Relaxed structures: BaPbHf2O6

In BaPbHf2O6, a fraction x of the Hf atoms was replaced by Zr. Every composition used one cell of 10 atoms with 2 of these sites, and the atoms and the lattice relaxed.

BaPbHf2O6 (Imm2), relaxed in r2SCAN (our DFT code):
{"group": "Imm2", "cell": {"a": 5.879, "b": 8.301, "c": 5.932}, "sites": [["Ba", "2a", 0, 0, 0.0015], ["Hf", "4d", 0, 0.2467, 0.4969], ["O", "2a", 0, 0, 0.4621], ["O", "2b", 0, 0.5, 0.4776], ["O", "8e", 0.2428, 0.265, 0.2284], ["Pb", "2b", 0, 0.5, 0.0597]]}

BaPbHf2O6 (Imm2), relaxed in MS-B86bl (VASP):
{"group": "Imm2", "cell": {"a": 5.889, "b": 8.317, "c": 5.945}, "sites": [["Ba", "2a", 0, 0, 0.0015], ["Hf", "4d", 0, 0.2466, 0.4965], ["O", "2a", 0, 0, 0.4638], ["O", "2b", 0, 0.5, 0.4778], ["O", "8e", 0.2437, 0.2633, 0.2283], ["Pb", "2b", 0, 0.5, 0.0591]]}

BaPbHfZrO6 (Cm), relaxed in r2SCAN (our DFT code):
{"group": "Cm", "cell": {"a": 10.218, "b": 5.9, "c": 5.959, "beta": 125.41}, "sites": [["Ba", "2a", 0.4979, 0.5, 0.995], ["Hf", "2a", 0.2524, 0.5, 0.257], ["O", "2a", 0.0019, 0.5, 0.0267], ["O", "2a", 0.5, 0.5, 0.5391], ["O", "4b", 0.2386, 0.2566, 0.508], ["O", "4b", 0.2685, 0.2419, 0.0434], ["Pb", "2a", 0.4885, 0, 0.4265], ["Zr", "2a", 0.2453, 0, 0.7445]]}

BaPbHfZrO6 (Cm), relaxed in MS-B86bl (VASP):
{"group": "Cm", "cell": {"a": 10.249, "b": 5.921, "c": 5.982, "beta": 125.15}, "sites": [["Ba", "2a", 0.4954, 0.5, 0.9912], ["Hf", "2a", 0.2513, 0.5, 0.2586], ["O", "2a", 0.0006, 0, 0.5319], ["O", "2a", 0.0037, 0.5, 0.0336], ["O", "4b", 0.2473, 0.255, 0.5151], ["O", "4b", 0.2663, 0.2423, 0.0432], ["Pb", "2a", 0.4774, 0, 0.4186], ["Zr", "2a", 0.2443, 0, 0.7414]]}

BaPbZr2O6 (Imm2), relaxed in MS-B86bl (VASP):
{"group": "Imm2", "cell": {"a": 5.955, "b": 8.373, "c": 6.04}, "sites": [["Ba", "2a", 0, 0, 0.0052], ["O", "2a", 0, 0, 0.4503], ["O", "2b", 0, 0.5, 0.478], ["O", "8e", 0.2435, 0.2681, 0.226], ["Pb", "2b", 0, 0.5, 0.0695], ["Zr", "4d", 0, 0.2455, 0.5006]]}
